Relaxed surfaces of PbSn2O6 (P42/mnm)

Miller indices refer to the conventional cell with roughly a = 4.8 Å, c = 9.8 Å. A slab's termination, or an adsorbate's site, needn't be the most stable one. Unless it was free, the lattice is the bulk crystal's, which may come from another functional.

A (110) slab (36 O, 6 Pb and 12 Sn atoms), relaxed in r2SCAN:
54
Lattice="6.8368 0 0 0 9.7923 0 0 0 23.9624" pbc="T T F"
O 0 3.193 7.206
O 0 6.599 7.206
O 0 0 7.298
Sn 0 1.632 8.449
O 2.128 1.719 8.363
O 4.709 1.719 8.363
Pb 0 4.896 8.391
O 2.196 4.896 8.417
O 4.64 4.896 8.417
O 2.128 8.073 8.363
O 4.709 8.073 8.363
Sn 0 8.161 8.449
Pb 3.418 0 8.564
Sn 3.418 3.276 8.658
Sn 3.418 6.516 8.658
O 0 0 9.847
O 0 3.186 9.914
O 0 6.606 9.914
O 3.418 3.195 10.641
O 3.418 6.598 10.641
O 3.418 0 10.689
Pb 0 0 11.981
Sn 3.418 1.616 11.981
O 1.387 1.701 11.981
O 5.45 1.701 11.981
Sn 0 3.251 11.981
O 1.293 4.896 11.981
Pb 3.418 4.896 11.981
O 5.543 4.896 11.981
Sn 0 6.542 11.981
O 1.387 8.091 11.981
O 5.45 8.091 11.981
Sn 3.418 8.176 11.981
O 3.418 0 13.274
O 3.418 3.195 13.321
O 3.418 6.598 13.321
O 0 3.186 14.049
O 0 6.606 14.049
O 0 0 14.115
Sn 3.418 3.276 15.305
Sn 3.418 6.516 15.305
Pb 3.418 0 15.398
Sn 0 1.632 15.513
O 2.196 4.896 15.545
O 4.64 4.896 15.545
Sn 0 8.161 15.513
O 2.128 1.719 15.6
O 4.709 1.719 15.6
Pb 0 4.896 15.572
O 2.128 8.073 15.6
O 4.709 8.073 15.6
O 0 0 16.665
O 0 3.193 16.756
O 0 6.599 16.756

A (100) slab (36 O, 6 Pb and 12 Sn atoms), relaxed in r2SCAN:
54
Lattice="4.8343 0 0 0 9.7923 0 0 0 28.419" pbc="T T F"
O 0.7 1.733 7.051
O 0.7 8.059 7.051
O 0.748 4.896 7.181
Pb 0.079 0 8.057
Sn 0.105 3.28 8.185
Sn 0.105 6.512 8.185
O 3.78 1.714 9.002
O 3.831 4.896 8.99
O 3.78 8.078 9.002
O 1.499 0 9.682
O 1.447 3.203 9.687
O 1.447 6.589 9.687
Sn 2.451 1.625 10.564
Pb 2.479 4.896 10.623
Sn 2.451 8.167 10.564
O 3.375 0 11.442
O 3.442 3.177 11.521
O 3.442 6.615 11.521
O 1.021 1.691 12.062
O 0.948 4.896 12.115
O 1.021 8.102 12.062
Pb 0.043 0 12.994
Sn 0.044 3.254 13.002
Sn 0.044 6.538 13.002
O 3.911 1.692 13.948
O 3.96 4.896 13.872
O 3.911 8.101 13.948
O 1.543 0 14.547
O 1.494 3.204 14.471
O 1.494 6.588 14.471
Sn 2.461 1.642 15.417
Pb 2.46 4.896 15.425
Sn 2.461 8.151 15.417
O 3.366 0 16.304
O 3.438 3.205 16.357
O 3.438 6.587 16.357
O 1.025 1.719 16.898
O 1.025 8.073 16.898
O 0.958 4.896 16.977
Pb 0.062 0 17.796
Sn 0.034 3.271 17.855
Sn 0.034 6.521 17.855
O 3.864 1.693 18.732
O 3.916 4.896 18.737
O 3.864 8.099 18.732
O 1.414 0 19.429
O 1.362 3.182 19.417
O 1.362 6.61 19.417
Sn 2.522 1.616 20.234
Sn 2.522 8.177 20.234
Pb 2.496 4.896 20.362
O 3.165 0 21.238
O 3.117 3.163 21.368
O 3.117 6.629 21.368

A (210) slab (60 O, 10 Pb and 20 Sn atoms), relaxed in r2SCAN with the first 36 atoms held:
90
Lattice="9.7923 0 0 0 10.8099 0 0 0 25.8601" pbc="T T F"
Sn 1.637 1.081 10.881
Pb 4.896 1.081 10.881
Sn 8.156 1.081 10.881
O 1.697 3.041 11.534
O 8.096 3.041 11.534
O 4.896 3.121 11.561
O 0 7.968 11.839
O 3.2 7.995 11.759
O 6.593 7.995 11.759
Pb 0 4.324 11.962
Sn 3.259 4.324 11.962
Sn 6.533 4.324 11.962
O 0 0.68 12.084
O 3.2 0.653 12.164
O 6.593 0.653 12.164
O 4.896 5.527 12.363
O 1.697 5.607 12.39
O 8.096 5.607 12.39
Sn 1.637 7.567 13.043
Pb 4.896 7.567 13.043
Sn 8.156 7.567 13.043
O 1.697 9.527 13.696
O 8.096 9.527 13.696
O 4.896 9.607 13.723
O 3.2 3.671 13.921
O 6.593 3.671 13.921
O 0 3.644 14.001
Pb 0 0 14.124
Sn 3.259 0 14.124
Sn 6.533 0 14.124
O 0 7.166 14.246
O 3.2 7.139 14.326
O 6.593 7.139 14.326
O 4.896 1.203 14.525
O 1.697 1.283 14.552
O 8.096 1.283 14.552
O 1.726 0.951 6.916
O 8.067 0.951 6.916
O 4.896 0.887 7.112
Pb 0 2.002 7.547
O 0 5.793 7.533
O 3.188 5.858 7.453
O 6.605 5.858 7.453
Sn 3.287 1.989 7.642
Sn 6.505 1.989 7.642
O 4.896 3.302 7.873
O 1.719 3.361 7.955
O 8.074 3.361 7.955
Pb 4.896 5.379 8.533
Sn 1.632 5.336 8.595
Sn 8.16 5.336 8.595
O 1.73 7.49 9.16
O 8.063 7.49 9.16
O 4.896 7.563 9.232
O 0 1.391 9.644
O 3.201 1.436 9.599
O 6.591 1.436 9.599
Pb 0 8.569 9.782
Sn 3.274 8.601 9.856
Sn 6.518 8.601 9.856
O 3.197 5.018 10.021
O 6.595 5.018 10.021
O 0 5.064 9.969
O 1.716 9.933 10.097
O 4.896 9.87 10.121
O 8.076 9.933 10.097
Sn 1.633 3.202 15.286
Pb 4.896 3.215 15.317
Sn 8.159 3.202 15.286
O 1.762 5.245 16.093
O 8.03 5.245 16.093
O 4.896 5.367 16.105
O 0 10.033 16.125
O 3.176 10.108 16.077
O 6.616 10.108 16.077
Pb 0 6.424 16.246
Sn 3.291 6.59 16.239
Sn 6.501 6.59 16.239
O 0 2.952 16.445
O 3.201 2.871 16.5
O 6.591 2.871 16.5
O 4.896 7.73 16.936
O 1.718 7.678 17.009
O 8.075 7.678 17.009
Sn 1.613 9.701 17.436
Sn 8.179 9.701 17.436
Pb 4.896 9.875 17.509
O 0 9.693 18.627
O 3.166 9.857 18.694
O 6.626 9.857 18.694

A (111) slab (48 O, 8 Pb and 16 Sn atoms), relaxed in r2SCAN with the first 27 atoms held:
72
Lattice="6.8368 0 0 3.4184 10.3718 0 0 0 27.7749" pbc="T T F"
O 3.418 4.417 11.556
Sn 6.837 0.824 11.734
O 6.837 7.7 11.858
O 1.268 2.369 12.274
Pb 3.418 2.369 12.274
O 5.568 2.369 12.274
O 3.418 7.41 12.69
Sn 6.837 3.915 12.813
O 3.418 0.322 12.992
Sn 3.418 5.447 13.348
O 5.484 5.39 13.328
O 8.19 5.39 13.328
O 6.837 0.087 13.665
Pb 6.837 6.992 13.887
O 3.418 3.525 14.11
Sn 3.418 8.537 14.427
O 5.484 8.594 14.447
O 8.19 8.594 14.447
O 6.837 3.29 14.783
Sn 6.837 10.069 14.962
O 3.418 6.574 15.085
O 2.15 1.243 15.501
O 4.687 1.243 15.501
Pb 6.837 1.243 15.501
O 6.837 6.283 15.917
Sn 3.418 2.788 16.041
O 3.418 9.567 16.219
O 6.837 2.327 7.207
Pb 6.837 9.169 7.362
O 2.092 0.591 7.839
O 4.744 0.591 7.839
Sn 6.837 0.577 8.169
O 6.837 5.674 8.286
O 3.418 9.008 8.488
Sn 3.418 1.925 8.592
Pb 6.837 3.665 8.814
O 2.194 3.571 8.875
O 4.643 3.571 8.875
O 6.837 8.553 9.462
Sn 3.418 5.006 9.674
O 6.837 1.621 9.862
O 4.734 6.53 9.946
O 8.939 6.53 9.946
Sn 6.837 6.565 10.088
O 3.418 1.212 10.452
Pb 3.418 8.18 10.503
O 6.837 4.649 10.857
Sn 6.837 9.638 11.217
O 4.775 9.74 11.18
O 8.898 9.74 11.18
O 2.071 4.223 16.599
O 4.765 4.223 16.599
Sn 6.837 4.354 16.608
O 6.837 9.288 16.887
Pb 3.418 5.818 17.234
O 6.837 2.39 17.37
Sn 6.837 7.339 17.774
O 4.736 7.45 17.812
O 8.938 7.45 17.812
O 3.418 1.998 17.933
Sn 3.418 8.954 18.104
O 6.837 5.395 18.323
Pb 6.837 10.347 18.82
O 1.23 0.008 18.888
O 5.606 0.008 18.888
Sn 6.837 1.649 19.227
O 3.418 5.041 19.24
O 6.837 8.403 19.494
Sn 3.418 3.157 19.568
O 1.507 2.576 20.167
O 5.33 2.576 20.167
O 3.418 1.426 20.585
